Relaxed crystal structures

Ba4ZrN4 (P-1), relaxed in r2SCAN:
{"group": "P-1", "cell": {"a": 6.859, "b": 6.872, "c": 10.192, "alpha": 68.51, "beta": 85.15, "gamma": 65.78}, "sites": [["Ba", "2i", 0.2634, 0.2416, 0.3379], ["Ba", "2i", 0.2176, 0.5553, 0.9369], ["Ba", "2i", 0.2848, 0.9055, 0.118], ["Ba", "2i", 0.2547, 0.7029, 0.5352], ["Zr", "2i", 0.2198, 0.1004, 0.7419], ["N", "2i", 0.9869, 0.0178, 0.3143], ["N", "2i", 0.0515, 0.2793, 0.8747], ["N", "2i", 0.3886, 0.2429, 0.5785], ["N", "2i", 0.4633, 0.8011, 0.8725]]}

Ba4ZrSb4 (P-1), relaxed in r2SCAN:
{"group": "P-1", "cell": {"a": 8.323, "b": 8.902, "c": 12.399, "alpha": 64.38, "beta": 83.93, "gamma": 71.05}, "sites": [["Ba", "2i", 0.2951, 0.1954, 0.3501], ["Ba", "2i", 0.2134, 0.5748, 0.9336], ["Ba", "2i", 0.272, 0.9097, 0.1391], ["Ba", "2i", 0.1926, 0.647, 0.5439], ["Zr", "2i", 0.239, 0.0991, 0.7482], ["Sb", "2i", 0.9517, 0.0492, 0.3249], ["Sb", "2i", 0.0138, 0.3563, 0.82], ["Sb", "2i", 0.4558, 0.2417, 0.5769], ["Sb", "2i", 0.4832, 0.8075, 0.9121]]}

Ba4ZrAs4 (P21/c), relaxed in r2SCAN:
{"group": "P2_1/c", "cell": {"a": 8.274, "b": 14.881, "c": 11.808, "beta": 114.33}, "sites": [["Ba", "4e", 0.6784, 0.1485, 0.3284], ["Ba", "4e", 0.3661, 0.1105, 0.9289], ["Ba", "4e", -0.0142, 0.1404, 0.1231], ["Ba", "4e", 0.2708, 0.0968, 0.5302], ["Zr", "4e", 0.8309, 0.1155, 0.7398], ["As", "4e", 0.0497, 0.0187, 0.6859], ["As", "4e", 0.6539, 0.0082, 0.8274], ["As", "4e", 0.6174, 0.222, 0.5677], ["As", "4e", 0.0358, 0.235, 0.8909]]}

K4ZrTe4 (P21/c), relaxed in r2SCAN:
{"group": "P2_1/c", "cell": {"a": 8.881, "b": 15.881, "c": 12.575, "beta": 116.5}, "sites": [["K", "4e", 0.694, 0.1389, 0.3428], ["K", "4e", 0.3581, 0.1044, 0.9292], ["K", "4e", -0.0138, 0.1356, 0.137], ["K", "4e", 0.2888, 0.1013, 0.554], ["Zr", "4e", 0.8251, 0.1229, 0.7456], ["Te", "4e", 0.0164, 0.026, 0.671], ["Te", "4e", 0.6466, 0.0188, 0.8266], ["Te", "4e", 0.6152, 0.2283, 0.5691], ["Te", "4e", 0.0392, 0.2318, 0.9115]]}

Rb2Ba2ZrSb2Te2 (C2/c), relaxed in r2SCAN:
{"group": "C2/c", "cell": {"a": 9.113, "b": 16.598, "c": 11.63, "beta": 103.9}, "sites": [["Rb", "8f", 0.2447, 0.1487, 0.1446], ["Ba", "8f", 0.1476, 0.3992, 0.4379], ["Zr", "4e", 0, 0.8749, 0.25], ["Sb", "8f", 0.2329, 0.46, 0.166], ["Te", "8f", 0.0596, 0.2305, 0.5796]]}

K2Ba2ZrSb2Te2 (P21/c), relaxed in r2SCAN:
{"group": "P2_1/c", "cell": {"a": 8.825, "b": 16.228, "c": 12.392, "beta": 116.06}, "sites": [["K", "4e", 0.6859, 0.1429, 0.3362], ["Ba", "4e", 0.3509, 0.1066, 0.9366], ["K", "4e", -0.0261, 0.1323, 0.1291], ["Ba", "4e", 0.2703, 0.0939, 0.5402], ["Zr", "4e", 0.8152, 0.1201, 0.7451], ["Sb", "4e", 0.0246, 0.0301, 0.6785], ["Sb", "4e", 0.6245, 0.0199, 0.8211], ["Te", "4e", 0.5975, 0.2245, 0.5629], ["Te", "4e", 0.0332, 0.235, 0.9088]]}

Cs3BaZrSbTe3 (P21/c), relaxed in r2SCAN:
{"group": "P2_1/c", "cell": {"a": 9.237, "b": 16.884, "c": 13.583, "beta": 119.89}, "sites": [["Cs", "4e", 0.6529, 0.1464, 0.3393], ["Cs", "4e", 0.3535, 0.0929, 0.9403], ["Cs", "4e", -0.0221, 0.1366, 0.1352], ["Ba", "4e", 0.2465, 0.1015, 0.5529], ["Zr", "4e", 0.8085, 0.1271, 0.7338], ["Sb", "4e", -0.0208, 0.0397, 0.6535], ["Te", "4e", 0.6331, 0.0346, 0.8102], ["Te", "4e", 0.5688, 0.2211, 0.5659], ["Te", "4e", 0.0258, 0.2328, 0.8984]]}

Cs3BaZrSbTe3 (P21/c), relaxed in r2SCAN:
{"group": "P2_1/c", "cell": {"a": 9.019, "b": 16.988, "c": 13.177, "beta": 115.41}, "sites": [["Cs", "4e", 0.5076, 0.1351, 0.351], ["Cs", "4e", 0.226, 0.0922, 0.9529], ["Cs", "4e", -0.1742, 0.1353, 0.1387], ["Ba", "4e", 0.1554, 0.1067, 0.5586], ["Zr", "4e", 0.6975, 0.1315, 0.739], ["Sb", "4e", -0.1425, 0.0345, 0.648], ["Te", "4e", 0.4997, 0.0477, 0.8149], ["Te", "4e", 0.468, 0.2322, 0.5876], ["Te", "4e", -0.1002, 0.237, 0.9025]]}

Cs3BaBiZrTe3 (P21/c), relaxed in r2SCAN:
{"group": "P2_1/c", "cell": {"a": 9.292, "b": 16.915, "c": 13.719, "beta": 119.96}, "sites": [["Cs", "4e", 0.6409, 0.1487, 0.3427], ["Cs", "4e", 0.3449, 0.0918, 0.9411], ["Cs", "4e", -0.0307, 0.1404, 0.1361], ["Ba", "4e", 0.2443, 0.1038, 0.5559], ["Zr", "4e", 0.7997, 0.1292, 0.7366], ["Bi", "4e", -0.0308, 0.0406, 0.6516], ["Te", "4e", 0.6235, 0.0378, 0.8114], ["Te", "4e", 0.5633, 0.2242, 0.5707], ["Te", "4e", 0.0186, 0.2333, 0.9004]]}

Cs2RbBaBiZrTe3 (P21/c), relaxed in r2SCAN:
{"group": "P2_1/c", "cell": {"a": 9.286, "b": 16.56, "c": 13.71, "beta": 119.01}, "sites": [["Rb", "4e", 0.639, 0.1553, 0.3571], ["Cs", "4e", 0.3257, 0.0865, 0.9342], ["Cs", "4e", -0.0273, 0.1432, 0.1475], ["Ba", "4e", 0.2367, 0.1048, 0.5548], ["Zr", "4e", 0.7817, 0.1299, 0.734], ["Bi", "4e", -0.0469, 0.0466, 0.6442], ["Te", "4e", 0.6017, 0.0291, 0.7986], ["Te", "4e", 0.5536, 0.2328, 0.5763], ["Te", "4e", 0.0007, 0.2311, 0.9025]]}

Cs3BaBiZrTe3 (P21/c), relaxed in r2SCAN:
{"group": "P2_1/c", "cell": {"a": 9.077, "b": 17.026, "c": 13.181, "beta": 115.47}, "sites": [["Cs", "4e", 0.5059, 0.1344, 0.3514], ["Cs", "4e", 0.2223, 0.092, 0.9574], ["Cs", "4e", -0.1824, 0.1351, 0.1396], ["Ba", "4e", 0.1532, 0.1086, 0.5602], ["Zr", "4e", 0.6912, 0.1319, 0.7416], ["Bi", "4e", -0.1463, 0.0323, 0.6497], ["Te", "4e", 0.4926, 0.048, 0.8155], ["Te", "4e", 0.4647, 0.2319, 0.5881], ["Te", "4e", -0.1051, 0.2363, 0.905]]}

Cs3SrBiZrTe3 (P21/c), relaxed in r2SCAN:
{"group": "P2_1/c", "cell": {"a": 8.87, "b": 16.842, "c": 13.149, "beta": 115.86}, "sites": [["Cs", "4e", 0.4946, 0.1365, 0.3478], ["Cs", "4e", 0.2195, 0.0893, 0.9546], ["Cs", "4e", -0.1804, 0.1369, 0.1397], ["Sr", "4e", 0.1524, 0.1058, 0.558], ["Zr", "4e", 0.6897, 0.1326, 0.7378], ["Bi", "4e", -0.1435, 0.0349, 0.6419], ["Te", "4e", 0.4866, 0.0465, 0.8094], ["Te", "4e", 0.4503, 0.2311, 0.5841], ["Te", "4e", -0.1056, 0.2391, 0.9035]]}

Cs3SrBiZrTe3 (P-1), relaxed in r2SCAN:
{"group": "P-1", "cell": {"a": 9.938, "b": 10.854, "c": 8.1, "alpha": 92.26, "beta": 88.58, "gamma": 90.23}, "sites": [["Cs", "2i", 0.2529, 0.0167, 0.6015], ["Sr", "2i", 0.2522, 0.4928, 0.5951], ["Cs", "2i", 0.4547, 0.2549, 0.0962], ["Cs", "2i", 0.0449, 0.2463, 0.0826], ["Zr", "2i", 0.2488, 0.7259, 0.243], ["Te", "2i", 0.2433, 0.5388, -0.0014], ["Te", "2i", 0.247, 0.9513, 0.0982], ["Te", "2i", 0.0181, 0.701, 0.4485], ["Bi", "2i", 0.4793, 0.7038, 0.428]]}

Cs3SrBiZrTe3 (P21), relaxed in r2SCAN:
{"group": "P2_1", "cell": {"a": 8.105, "b": 9.93, "c": 10.852, "beta": 92.28}, "sites": [["Cs", "2a", 0.6012, 0.2529, 0.017], ["Sr", "2a", 0.5948, 0.2508, 0.4932], ["Cs", "2a", 0.0925, 0.4549, 0.2516], ["Cs", "2a", 0.0876, 0.0449, 0.249], ["Zr", "2a", 0.2423, 0.2519, 0.7258], ["Te", "2a", -0.0021, 0.2488, 0.5387], ["Te", "2a", 0.097, 0.2477, 0.951], ["Te", "2a", 0.4395, 0.0209, 0.7025], ["Bi", "2a", 0.4365, 0.4818, 0.7036]]}

Cs3SrBiZrTe3 (P21/c), relaxed in r2SCAN:
{"group": "P2_1/c", "cell": {"a": 9.667, "b": 14.457, "c": 13.611, "beta": 113.58}, "sites": [["Sr", "4e", 0.7662, 0.1364, 0.4099], ["Cs", "4e", 0.2688, -0.0012, 0.9715], ["Cs", "4e", 0.1002, 0.205, 0.2217], ["Cs", "4e", 0.2936, 0.1467, 0.539], ["Zr", "4e", 0.7928, 0.0971, 0.7182], ["Bi", "4e", 0.0089, 0.0217, 0.6537], ["Te", "4e", 0.5751, -0.0327, 0.7148], ["Te", "4e", 0.6646, 0.2504, 0.5921], ["Te", "4e", -0.0443, 0.1707, 0.9223]]}
